Relaxed surfaces of In3GaO6 (Ia-3)

Miller indices refer to the conventional cell with roughly a = 9.9 Å. A slab's termination, or an adsorbate's site, needn't be the most stable one. Unless it was free, the lattice is the bulk crystal's, which may come from another functional.

A (111) slab (12 Ga, 36 In and 72 O atoms), relaxed in r2SCAN:
120
Lattice="14.0508 0 0 7.0254 12.1683 0 0 0 22.0894" pbc="T T F"
O 5.472 3.128 7.164
O 8.606 3.174 7.164
O 6.999 5.866 7.164
O 7.221 0.054 7.477
O 3.461 5.888 7.477
O 10.394 6.227 7.477
O 14.285 6.069 7.585
O 12.164 8.931 7.585
O 15.703 9.337 7.585
O 15.752 3.42 7.729
O 9.137 8.985 7.729
O 17.264 11.932 7.729
Ga 7.025 4.056 7.942
In 12.323 6.847 7.936
In 16.011 7.249 7.936
In 13.818 10.241 7.936
In 5.566 1.231 8.077
In 10.202 4.205 8.077
In 5.308 6.732 8.077
In 8.764 1.298 8.236
In 3.767 3.93 8.236
In 8.545 6.941 8.236
Ga 14.179 4.256 8.316
Ga 10.647 9.929 8.316
Ga 17.326 10.152 8.316
In 11.949 0.75 8.463
In 1.7 1.445 8.463
In 7.427 9.973 8.463
O 13.654 1.942 8.551
O 12.307 4.657 8.597
O 17.915 8.33 8.597
O 19.593 10.854 8.551
O 11.93 11.35 8.597
O 8.905 11.541 8.551
O 3.765 1.854 9.023
O 10.563 2.334 9.023
O 6.748 7.981 9.023
O 7.063 2.274 9.199
O 5.463 4.915 9.199
O 8.55 4.979 9.199
O 12.496 7.244 10.037
O 15.58 7.2 10.037
O 14.076 9.893 10.037
O 14.372 4.188 10.231
O 10.491 9.796 10.231
O 17.289 10.353 10.231
O 12.047 0.728 10.605
O 9.064 0.777 10.574
O 1.632 1.372 10.605
O 3.166 3.93 10.574
O 8.846 7.461 10.574
O 7.397 10.069 10.605
In 13.707 2.128 10.849
In 12.533 5.197 10.802
In 17.335 8.255 10.802
In 19.405 10.807 10.849
In 12.285 10.885 10.802
In 9.04 11.402 10.849
Ga 3.513 2.028 11.045
Ga 10.538 2.028 11.045
Ga 7.025 8.112 11.045
Ga 14.051 8.112 11.045
In 7.369 1.928 11.24
In 5.011 4.823 11.24
In 8.697 5.417 11.24
In 15.816 5.34 11.287
In 10.767 7.969 11.287
In 15.569 11.028 11.287
O 3.859 0.126 11.515
O 5.393 2.684 11.485
O 9.029 3.329 11.485
O 12.012 3.279 11.515
O 6.654 6.155 11.485
O 5.205 8.763 11.515
O 10.813 5.872 11.858
O 17.61 6.428 11.858
O 13.729 12.037 11.858
O 14.025 6.332 12.053
O 12.521 9.024 12.053
O 15.606 8.981 12.053
O 14.014 1.782 12.89
O 19.551 11.245 12.89
O 8.587 11.309 12.89
O 10.513 1.722 13.066
O 3.26 2.202 13.066
O 7.303 8.244 13.066
O 7.422 2.114 13.539
O 5.145 4.683 13.539
O 16.171 4.875 13.492
O 8.508 5.371 13.539
O 10.187 7.894 13.492
O 15.794 11.568 13.492
In 5.325 2.611 13.626
In 9.127 3.306 13.626
In 6.624 6.251 13.626
Ga 10.776 6.073 13.773
Ga 17.454 6.296 13.773
Ga 13.922 11.968 13.773
In 3.258 0.126 13.854
In 12.312 2.758 13.854
In 5.506 9.283 13.854
In 15.51 2.825 14.012
In 8.742 9.492 14.012
In 17.9 12.019 14.012
Ga 0 0 14.147
In 14.283 5.983 14.153
In 12.091 8.975 14.153
In 15.778 9.378 14.153
O 5.324 0.636 14.36
O 10.838 4.293 14.36
O 4.914 7.239 14.36
O 12.399 6.888 14.504
O 15.937 7.294 14.504
O 13.816 10.155 14.504
O 13.855 4.003 14.612
O 17.708 9.998 14.612
O 10.589 10.336 14.612
O 1.554 0.928 14.926
O 12.471 0.882 14.926
O 7.052 10.359 14.926

A (111) slab with OH added as an adsorbate (12 Ga, 1 H, 36 In and 73 O atoms, net moment 1 μB), relaxed in r2SCAN with the first 62 atoms held:
122
Lattice="14.0508 0 0 7.0254 12.1683 0 0 0 22.0894" pbc="T T F"
O 5.472 3.128 5.914
O 8.606 3.174 5.914
O 6.999 5.866 5.914
O 7.221 0.054 6.227
O 3.461 5.888 6.227
O 10.394 6.227 6.227
O 14.285 6.069 6.335
O 12.164 8.931 6.335
O 15.703 9.337 6.335
O 15.752 3.42 6.479
O 9.137 8.985 6.479
O 17.264 11.932 6.479
Ga 7.025 4.056 6.692
In 12.323 6.847 6.686
In 16.011 7.249 6.686
In 13.818 10.241 6.686
In 5.566 1.231 6.827
In 10.202 4.205 6.827
In 5.308 6.732 6.827
In 8.764 1.298 6.986
In 3.767 3.93 6.986
In 8.545 6.941 6.986
Ga 14.179 4.256 7.066
Ga 10.647 9.929 7.066
Ga 17.326 10.152 7.066
In 11.949 0.75 7.213
In 1.7 1.445 7.213
In 7.427 9.973 7.213
O 13.654 1.942 7.301
O 12.307 4.657 7.347
O 17.915 8.33 7.347
O 19.593 10.854 7.301
O 11.93 11.35 7.347
O 8.905 11.541 7.301
O 3.765 1.854 7.773
O 10.563 2.334 7.773
O 6.748 7.981 7.773
O 7.063 2.274 7.949
O 5.463 4.915 7.949
O 8.55 4.979 7.949
O 12.496 7.244 8.787
O 15.58 7.2 8.787
O 14.076 9.893 8.787
O 14.372 4.188 8.981
O 10.491 9.796 8.981
O 17.289 10.353 8.981
O 9.064 0.777 9.324
O 3.166 3.93 9.324
O 8.846 7.461 9.324
O 12.047 0.728 9.355
O 1.632 1.372 9.355
O 7.397 10.069 9.355
In 13.707 2.128 9.599
In 12.533 5.197 9.552
In 17.335 8.255 9.552
In 19.405 10.807 9.599
In 12.285 10.885 9.552
In 9.04 11.402 9.599
Ga 3.513 2.028 9.795
Ga 10.538 2.028 9.795
Ga 7.025 8.112 9.795
Ga 14.051 8.112 9.795
In 7.329 1.952 10.033
In 5.017 4.813 9.99
In 15.824 5.349 10.021
In 8.701 5.414 9.986
In 10.768 7.965 10.031
In 15.563 11.036 10.034
O 3.861 0.09 10.249
O 9.036 3.327 10.24
O 6.671 6.159 10.23
O 5.358 2.685 10.313
O 12.055 3.266 10.306
O 5.206 8.78 10.277
O 10.811 5.862 10.6
O 17.63 6.446 10.577
O 13.726 12.041 10.609
O 14.017 6.341 10.796
O 12.516 9.027 10.8
O 15.602 8.993 10.8
O 8.562 11.337 11.642
O 19.524 11.267 11.638
O 14.098 1.743 11.721
O 3.176 2.114 11.713
O 10.518 1.73 11.812
O 7.309 8.26 11.803
O 5.087 4.788 12.232
O 16.171 4.915 12.163
O 10.185 7.899 12.239
O 7.338 2.247 12.324
O 8.553 5.407 12.304
O 15.757 11.585 12.265
In 9.118 3.304 12.391
In 6.646 6.266 12.37
In 3.336 0.089 12.474
Ga 10.744 6.056 12.519
Ga 17.53 6.248 12.501
Ga 13.888 11.937 12.525
In 5.162 2.691 12.558
In 12.364 2.767 12.638
In 5.48 9.273 12.599
In 8.729 9.5 12.757
In 17.841 12.039 12.775
Ga 20.949 12.129 12.773
In 15.725 2.962 12.94
In 14.3 5.993 12.892
In 12.081 8.946 12.897
In 15.77 9.351 12.903
O 5.32 0.615 13.093
O 10.855 4.273 13.107
O 4.944 7.266 13.125
O 12.389 6.862 13.246
O 15.972 7.278 13.247
O 17.689 10.014 13.344
O 13.803 10.122 13.253
O 10.578 10.341 13.337
O 13.929 3.997 13.404
O 1.482 0.878 13.623
O 7.023 10.37 13.648
O 12.433 0.876 13.68
O 3.578 3.108 14.117
H 3.631 2.7 14.986

A (111) slab with OH added as an adsorbate (12 Ga, 1 H, 36 In and 73 O atoms, net moment 1 μB), relaxed in r2SCAN with the first 62 atoms held:
122
Lattice="14.0508 0 0 7.0254 12.1683 0 0 0 22.0894" pbc="T T F"
O 5.472 3.128 5.914
O 8.606 3.174 5.914
O 6.999 5.866 5.914
O 7.221 0.054 6.227
O 3.461 5.888 6.227
O 10.394 6.227 6.227
O 14.285 6.069 6.335
O 12.164 8.931 6.335
O 15.703 9.337 6.335
O 15.752 3.42 6.479
O 9.137 8.985 6.479
O 17.264 11.932 6.479
Ga 7.025 4.056 6.692
In 12.323 6.847 6.686
In 16.011 7.249 6.686
In 13.818 10.241 6.686
In 5.566 1.231 6.827
In 10.202 4.205 6.827
In 5.308 6.732 6.827
In 8.764 1.298 6.986
In 3.767 3.93 6.986
In 8.545 6.941 6.986
Ga 14.179 4.256 7.066
Ga 10.647 9.929 7.066
Ga 17.326 10.152 7.066
In 11.949 0.75 7.213
In 1.7 1.445 7.213
In 7.427 9.973 7.213
O 13.654 1.942 7.301
O 12.307 4.657 7.347
O 17.915 8.33 7.347
O 19.593 10.854 7.301
O 11.93 11.35 7.347
O 8.905 11.541 7.301
O 3.765 1.854 7.773
O 10.563 2.334 7.773
O 6.748 7.981 7.773
O 7.063 2.274 7.949
O 5.463 4.915 7.949
O 8.55 4.979 7.949
O 12.496 7.244 8.787
O 15.58 7.2 8.787
O 14.076 9.893 8.787
O 14.372 4.188 8.981
O 10.491 9.796 8.981
O 17.289 10.353 8.981
O 9.064 0.777 9.324
O 3.166 3.93 9.324
O 8.846 7.461 9.324
O 12.047 0.728 9.355
O 1.632 1.372 9.355
O 7.397 10.069 9.355
In 13.707 2.128 9.599
In 12.533 5.197 9.552
In 17.335 8.255 9.552
In 19.405 10.807 9.599
In 12.285 10.885 9.552
In 9.04 11.402 9.599
Ga 3.513 2.028 9.795
Ga 10.538 2.028 9.795
Ga 7.025 8.112 9.795
Ga 14.051 8.112 9.795
In 7.364 1.917 9.988
In 5.003 4.833 9.988
In 8.708 5.419 9.987
In 15.813 5.353 10.029
In 10.781 7.966 10.029
In 15.559 11.018 10.029
O 3.848 0.127 10.271
O 5.407 2.701 10.296
O 9.009 3.332 10.298
O 12.017 3.269 10.271
O 6.66 6.136 10.298
O 5.211 8.773 10.271
O 10.838 5.874 10.582
O 17.596 6.449 10.583
O 13.719 12.014 10.582
O 14.015 6.339 10.79
O 12.533 9.03 10.789
O 15.604 8.968 10.789
O 13.994 1.749 11.646
O 19.59 11.245 11.646
O 8.569 11.343 11.646
O 10.499 1.73 11.844
O 3.273 2.211 11.842
O 7.305 8.229 11.843
O 7.47 1.891 12.193
O 4.927 4.751 12.194
O 16.112 4.872 12.198
O 8.678 5.526 12.191
O 10.215 7.947 12.197
O 15.826 11.518 12.198
In 5.429 2.71 12.487
In 8.986 3.35 12.49
In 6.658 6.108 12.489
Ga 10.679 6.061 12.496
Ga 17.514 6.216 12.496
Ga 13.96 12.06 12.496
In 3.321 0.155 12.589
In 12.256 2.801 12.586
In 5.498 9.213 12.587
In 15.503 2.854 12.72
In 8.773 9.483 12.719
In 17.878 11.998 12.719
Ga 0.001 0.001 12.777
In 14.263 5.999 12.889
In 12.114 8.985 12.888
In 15.775 9.354 12.888
O 5.334 0.694 13.143
O 10.783 4.273 13.142
O 4.96 7.201 13.141
O 12.361 6.879 13.235
O 15.963 7.266 13.236
O 13.827 10.193 13.235
O 13.829 3.996 13.336
O 17.727 9.978 13.336
O 10.597 10.363 13.337
O 1.543 0.934 13.642
O 12.471 0.869 13.64
O 7.063 10.365 13.64
O 7.029 4.059 13.719
H 7.029 4.061 14.681

A (111) slab with OH added as an adsorbate (12 Ga, 1 H, 36 In and 73 O atoms, net moment 1 μB), relaxed in r2SCAN with the first 62 atoms held:
122
Lattice="14.0508 0 0 7.0254 12.1683 0 0 0 22.0894" pbc="T T F"
O 5.472 3.128 5.914
O 8.606 3.174 5.914
O 6.999 5.866 5.914
O 7.221 0.054 6.227
O 3.461 5.888 6.227
O 10.394 6.227 6.227
O 14.285 6.069 6.335
O 12.164 8.931 6.335
O 15.703 9.337 6.335
O 15.752 3.42 6.479
O 9.137 8.985 6.479
O 17.264 11.932 6.479
Ga 7.025 4.056 6.692
In 12.323 6.847 6.686
In 16.011 7.249 6.686
In 13.818 10.241 6.686
In 5.566 1.231 6.827
In 10.202 4.205 6.827
In 5.308 6.732 6.827
In 8.764 1.298 6.986
In 3.767 3.93 6.986
In 8.545 6.941 6.986
Ga 14.179 4.256 7.066
Ga 10.647 9.929 7.066
Ga 17.326 10.152 7.066
In 11.949 0.75 7.213
In 1.7 1.445 7.213
In 7.427 9.973 7.213
O 13.654 1.942 7.301
O 12.307 4.657 7.347
O 17.915 8.33 7.347
O 19.593 10.854 7.301
O 11.93 11.35 7.347
O 8.905 11.541 7.301
O 3.765 1.854 7.773
O 10.563 2.334 7.773
O 6.748 7.981 7.773
O 7.063 2.274 7.949
O 5.463 4.915 7.949
O 8.55 4.979 7.949
O 12.496 7.244 8.787
O 15.58 7.2 8.787
O 14.076 9.893 8.787
O 14.372 4.188 8.981
O 10.491 9.796 8.981
O 17.289 10.353 8.981
O 9.064 0.777 9.324
O 3.166 3.93 9.324
O 8.846 7.461 9.324
O 12.047 0.728 9.355
O 1.632 1.372 9.355
O 7.397 10.069 9.355
In 13.707 2.128 9.599
In 12.533 5.197 9.552
In 17.335 8.255 9.552
In 19.405 10.807 9.599
In 12.285 10.885 9.552
In 9.04 11.402 9.599
Ga 3.513 2.028 9.795
Ga 10.538 2.028 9.795
Ga 7.025 8.112 9.795
Ga 14.051 8.112 9.795
In 7.353 1.889 9.988
In 5.012 4.819 9.984
In 15.821 5.348 10.027
In 8.695 5.404 9.999
In 10.769 7.968 10.041
In 15.521 11.008 9.959
O 5.375 2.695 10.229
O 9.07 3.317 10.243
O 6.643 6.169 10.227
O 3.843 0.121 10.269
O 12.024 3.274 10.281
O 5.197 8.809 10.307
O 10.822 5.87 10.615
O 17.626 6.423 10.6
O 13.715 12.051 10.628
O 14.016 6.3 10.8
O 15.589 8.89 10.775
O 12.523 9.016 10.799
O 8.604 11.282 11.641
O 13.981 1.728 11.658
O 19.521 11.343 11.732
O 3.259 2.185 11.815
O 7.302 8.257 11.809
O 10.542 1.725 11.884
O 15.873 11.389 11.957
O 7.415 2.138 12.202
O 16.165 4.838 12.222
O 5.098 4.699 12.302
O 8.459 5.338 12.273
O 10.216 7.886 12.258
In 5.326 2.609 12.373
In 9.116 3.299 12.399
In 6.614 6.264 12.371
In 12.296 2.824 12.515
Ga 10.846 6.099 12.528
Ga 17.495 6.241 12.517
In 3.342 0.115 12.602
In 5.486 9.315 12.648
Ga 14.18 12.107 12.729
In 15.512 2.794 12.753
In 8.778 9.449 12.77
Ga 7.125 12.081 12.776
In 14.318 5.969 12.894
In 12.181 9.026 12.905
In 15.796 9.329 12.858
In 17.616 12.031 12.929
O 5.386 0.661 13.145
O 10.837 4.323 13.11
O 4.924 7.254 13.109
O 13.849 3.973 13.347
O 12.454 6.911 13.252
O 15.983 7.246 13.253
O 13.902 10.174 13.304
O 10.62 10.326 13.348
O 17.698 9.986 13.452
O 1.566 0.89 13.648
O 12.464 0.803 13.651
O 7.088 10.336 13.675
O 8.607 0.475 14.07
H 8.426 0.372 15.009

A (111) slab with OH added as an adsorbate (12 Ga, 1 H, 36 In and 73 O atoms), relaxed in r2SCAN with the first 62 atoms held:
122
Lattice="14.0508 0 0 7.0254 12.1683 0 0 0 22.0894" pbc="T T F"
O 5.472 3.128 5.914
O 8.606 3.174 5.914
O 6.999 5.866 5.914
O 7.221 0.054 6.227
O 3.461 5.888 6.227
O 10.394 6.227 6.227
O 14.285 6.069 6.335
O 12.164 8.931 6.335
O 15.703 9.337 6.335
O 15.752 3.42 6.479
O 9.137 8.985 6.479
O 17.264 11.932 6.479
Ga 7.025 4.056 6.692
In 12.323 6.847 6.686
In 16.011 7.249 6.686
In 13.818 10.241 6.686
In 5.566 1.231 6.827
In 10.202 4.205 6.827
In 5.308 6.732 6.827
In 8.764 1.298 6.986
In 3.767 3.93 6.986
In 8.545 6.941 6.986
Ga 14.179 4.256 7.066
Ga 10.647 9.929 7.066
Ga 17.326 10.152 7.066
In 11.949 0.75 7.213
In 1.7 1.445 7.213
In 7.427 9.973 7.213
O 13.654 1.942 7.301
O 12.307 4.657 7.347
O 17.915 8.33 7.347
O 19.593 10.854 7.301
O 11.93 11.35 7.347
O 8.905 11.541 7.301
O 3.765 1.854 7.773
O 10.563 2.334 7.773
O 6.748 7.981 7.773
O 7.063 2.274 7.949
O 5.463 4.915 7.949
O 8.55 4.979 7.949
O 12.496 7.244 8.787
O 15.58 7.2 8.787
O 14.076 9.893 8.787
O 14.372 4.188 8.981
O 10.491 9.796 8.981
O 17.289 10.353 8.981
O 9.064 0.777 9.324
O 3.166 3.93 9.324
O 8.846 7.461 9.324
O 12.047 0.728 9.355
O 1.632 1.372 9.355
O 7.397 10.069 9.355
In 13.707 2.128 9.599
In 12.533 5.197 9.552
In 17.335 8.255 9.552
In 19.405 10.807 9.599
In 12.285 10.885 9.552
In 9.04 11.402 9.599
Ga 3.513 2.028 9.795
Ga 10.538 2.028 9.795
Ga 7.025 8.112 9.795
Ga 14.051 8.112 9.795
In 7.374 1.934 9.987
In 5.014 4.823 9.985
In 8.705 5.417 9.98
In 15.82 5.365 10.004
In 10.771 7.963 10.033
In 15.56 11.024 10.023
O 5.39 2.677 10.247
O 9.048 3.332 10.242
O 3.842 0.101 10.296
O 12.055 3.263 10.316
O 6.664 6.142 10.251
O 5.203 8.772 10.283
O 10.811 5.862 10.615
O 17.626 6.437 10.608
O 13.718 12.042 10.614
O 14.02 6.335 10.803
O 12.517 9.028 10.807
O 15.602 8.979 10.806
O 19.458 11.244 11.631
O 14.065 1.684 11.727
O 8.533 11.457 11.74
O 10.512 1.709 11.812
O 3.268 2.188 11.791
O 7.3 8.245 11.794
O 16.165 4.903 12.195
O 10.167 7.918 12.238
O 15.768 11.559 12.247
O 7.434 2.134 12.284
O 5.138 4.696 12.3
O 8.56 5.401 12.316
In 5.355 2.639 12.391
In 9.135 3.308 12.386
In 6.648 6.245 12.388
In 3.38 0.117 12.533
Ga 10.712 6.063 12.531
Ga 17.459 6.296 12.52
Ga 13.918 11.953 12.526
In 12.299 2.748 12.606
In 15.55 2.927 12.646
In 5.432 9.221 12.582
Ga 20.872 12.047 12.705
In 8.708 9.507 12.755
In 17.804 12.015 12.8
In 14.247 5.998 12.9
In 12.067 8.958 12.902
In 15.738 9.349 12.91
O 5.356 0.662 13.131
O 10.844 4.272 13.131
O 4.921 7.215 13.135
O 13.869 3.978 13.345
O 12.353 6.869 13.269
O 15.931 7.271 13.269
O 13.785 10.151 13.267
O 10.558 10.356 13.339
O 17.667 9.982 13.37
O 6.955 10.306 13.618
O 12.416 0.852 13.686
O 2.144 1.37 14.047
O 1.017 0.504 14.38
H 14.487 1.052 14.934

A (111) slab (12 Ga, 36 In and 72 O atoms), relaxed in HSE06+D4 with the first 62 atoms held:
120
Lattice="14.0508 0 0 7.0254 12.1683 0 0 0 22.0894" pbc="T T F"
O 5.472 3.128 5.914
O 8.606 3.174 5.914
O 6.999 5.866 5.914
O 7.221 0.054 6.227
O 3.461 5.888 6.227
O 10.394 6.227 6.227
O 14.285 6.069 6.335
O 12.164 8.931 6.335
O 15.703 9.337 6.335
O 15.752 3.42 6.479
O 9.137 8.985 6.479
O 17.264 11.932 6.479
Ga 7.025 4.056 6.692
In 12.323 6.847 6.686
In 16.011 7.249 6.686
In 13.818 10.241 6.686
In 5.566 1.231 6.827
In 10.202 4.205 6.827
In 5.308 6.732 6.827
In 8.764 1.298 6.986
In 3.767 3.93 6.986
In 8.545 6.941 6.986
Ga 14.179 4.256 7.066
Ga 10.647 9.929 7.066
Ga 17.326 10.152 7.066
In 11.949 0.75 7.213
In 1.7 1.445 7.213
In 7.427 9.973 7.213
O 13.654 1.942 7.301
O 12.307 4.657 7.347
O 17.915 8.33 7.347
O 19.593 10.854 7.301
O 11.93 11.35 7.347
O 8.905 11.541 7.301
O 3.765 1.854 7.773
O 10.563 2.334 7.773
O 6.748 7.981 7.773
O 7.063 2.274 7.949
O 5.463 4.915 7.949
O 8.55 4.979 7.949
O 12.496 7.244 8.787
O 15.58 7.2 8.787
O 14.076 9.893 8.787
O 14.372 4.188 8.981
O 10.491 9.796 8.981
O 17.289 10.353 8.981
O 9.064 0.777 9.324
O 3.166 3.93 9.324
O 8.846 7.461 9.324
O 12.047 0.728 9.355
O 1.632 1.372 9.355
O 7.397 10.069 9.355
In 13.707 2.128 9.599
In 12.533 5.197 9.552
In 17.335 8.255 9.552
In 19.405 10.807 9.599
In 12.285 10.885 9.552
In 9.04 11.402 9.599
Ga 3.513 2.028 9.795
Ga 10.538 2.028 9.795
Ga 7.025 8.112 9.795
Ga 14.051 8.112 9.795
In 7.378 1.932 9.974
In 5.01 4.812 9.974
In 15.819 5.342 10.007
In 8.688 5.424 9.974
In 10.768 7.966 10.007
In 15.566 11.029 10.007
O 5.396 2.676 10.206
O 9.036 3.335 10.206
O 6.645 6.158 10.206
O 3.855 0.115 10.257
O 12.023 3.281 10.257
O 5.198 8.772 10.257
O 10.812 5.873 10.573
O 17.609 6.426 10.573
O 13.731 12.037 10.573
O 14.028 6.328 10.777
O 12.517 9.024 10.777
O 15.607 8.985 10.777
O 14.013 1.782 11.618
O 19.551 11.245 11.618
O 8.588 11.31 11.618
O 10.51 1.728 11.796
O 3.267 2.202 11.796
O 7.299 8.238 11.796
O 7.429 2.14 12.24
O 5.164 4.664 12.24
O 16.172 4.878 12.201
O 8.482 5.364 12.24
O 10.189 7.892 12.201
O 15.791 11.566 12.201
In 5.339 2.603 12.33
In 9.127 3.322 12.33
In 6.611 6.243 12.33
Ga 10.797 6.079 12.477
Ga 17.438 6.31 12.477
Ga 13.917 11.947 12.477
In 3.259 0.127 12.569
In 12.311 2.759 12.569
In 5.506 9.282 12.569
In 15.511 2.825 12.71
In 8.742 9.492 12.71
In 17.9 12.02 12.71
Ga 0 0 12.865
In 14.285 5.981 12.857
In 12.088 8.975 12.857
In 15.779 9.381 12.857
O 5.332 0.636 13.056
O 10.834 4.3 13.056
O 4.91 7.232 13.056
O 12.411 6.897 13.2
O 15.923 7.3 13.2
O 13.818 10.14 13.2
O 13.86 4.005 13.295
O 17.703 10.001 13.295
O 10.589 10.331 13.295
O 1.559 0.935 13.625
O 12.461 0.882 13.625
O 7.056 10.351 13.625

A (111) slab with OH added as an adsorbate (12 Ga, 1 H, 36 In and 73 O atoms, net moment 1 μB), relaxed in HSE06+D4 with the first 62 atoms held:
122
Lattice="14.0508 0 0 7.0254 12.1683 0 0 0 22.0894" pbc="T T F"
O 5.472 3.128 5.914
O 8.606 3.174 5.914
O 6.999 5.866 5.914
O 7.221 0.054 6.227
O 3.461 5.888 6.227
O 10.394 6.227 6.227
O 14.285 6.069 6.335
O 12.164 8.931 6.335
O 15.703 9.337 6.335
O 15.752 3.42 6.479
O 9.137 8.985 6.479
O 17.264 11.932 6.479
Ga 7.025 4.056 6.692
In 12.323 6.847 6.686
In 16.011 7.249 6.686
In 13.818 10.241 6.686
In 5.566 1.231 6.827
In 10.202 4.205 6.827
In 5.308 6.732 6.827
In 8.764 1.298 6.986
In 3.767 3.93 6.986
In 8.545 6.941 6.986
Ga 14.179 4.256 7.066
Ga 10.647 9.929 7.066
Ga 17.326 10.152 7.066
In 11.949 0.75 7.213
In 1.7 1.445 7.213
In 7.427 9.973 7.213
O 13.654 1.942 7.301
O 12.307 4.657 7.347
O 17.915 8.33 7.347
O 19.593 10.854 7.301
O 11.93 11.35 7.347
O 8.905 11.541 7.301
O 3.765 1.854 7.773
O 10.563 2.334 7.773
O 6.748 7.981 7.773
O 7.063 2.274 7.949
O 5.463 4.915 7.949
O 8.55 4.979 7.949
O 12.496 7.244 8.787
O 15.58 7.2 8.787
O 14.076 9.893 8.787
O 14.372 4.188 8.981
O 10.491 9.796 8.981
O 17.289 10.353 8.981
O 9.064 0.777 9.324
O 3.166 3.93 9.324
O 8.846 7.461 9.324
O 12.047 0.728 9.355
O 1.632 1.372 9.355
O 7.397 10.069 9.355
In 13.707 2.128 9.599
In 12.533 5.197 9.552
In 17.335 8.255 9.552
In 19.405 10.807 9.599
In 12.285 10.885 9.552
In 9.04 11.402 9.599
Ga 3.513 2.028 9.795
Ga 10.538 2.028 9.795
Ga 7.025 8.112 9.795
Ga 14.051 8.112 9.795
In 7.374 1.931 9.971
In 5.054 4.838 10.019
In 15.829 5.342 10.003
In 8.68 5.422 9.969
In 10.773 7.954 9.987
In 15.562 11.03 10
O 5.393 2.675 10.212
O 9.03 3.318 10.202
O 5.163 8.786 10.237
O 3.825 0.087 10.295
O 12.036 3.271 10.271
O 6.67 6.186 10.293
O 10.816 5.845 10.538
O 17.613 6.426 10.576
O 13.725 12.042 10.564
O 14.041 6.325 10.774
O 12.532 9.027 10.77
O 15.612 8.988 10.774
O 14.051 1.803 11.612
O 19.597 11.237 11.629
O 7.248 8.368 11.696
O 8.504 11.251 11.701
O 10.522 1.708 11.781
O 3.275 2.197 11.792
O 10.221 7.873 12.11
O 16.204 4.9 12.224
O 8.631 5.374 12.188
O 15.791 11.564 12.199
O 7.442 2.086 12.254
In 5.345 2.611 12.344
In 9.131 3.291 12.324
O 5.342 4.668 12.28
In 5.409 9.216 12.436
Ga 10.689 6.031 12.451
In 6.772 6.345 12.515
Ga 17.417 6.355 12.48
Ga 13.915 11.974 12.471
In 3.238 0.075 12.59
In 12.315 2.787 12.565
Ga 14.087 0.14 12.723
In 15.561 2.869 12.725
In 17.918 12.026 12.705
In 12.082 8.948 12.844
In 14.252 6.002 12.857
In 8.757 9.237 12.871
In 15.751 9.404 12.851
O 4.887 7.238 13.041
O 5.307 0.628 13.051
O 10.842 4.252 13.073
O 12.364 6.869 13.192
O 15.892 7.327 13.2
O 13.795 10.156 13.194
O 13.884 4.013 13.278
O 17.703 10.009 13.271
O 10.546 10.268 13.335
O 12.491 0.901 13.59
O 1.575 0.97 13.625
O 7.027 10.426 13.604
O 7.932 7.515 14.052
H 7.607 7.619 14.946
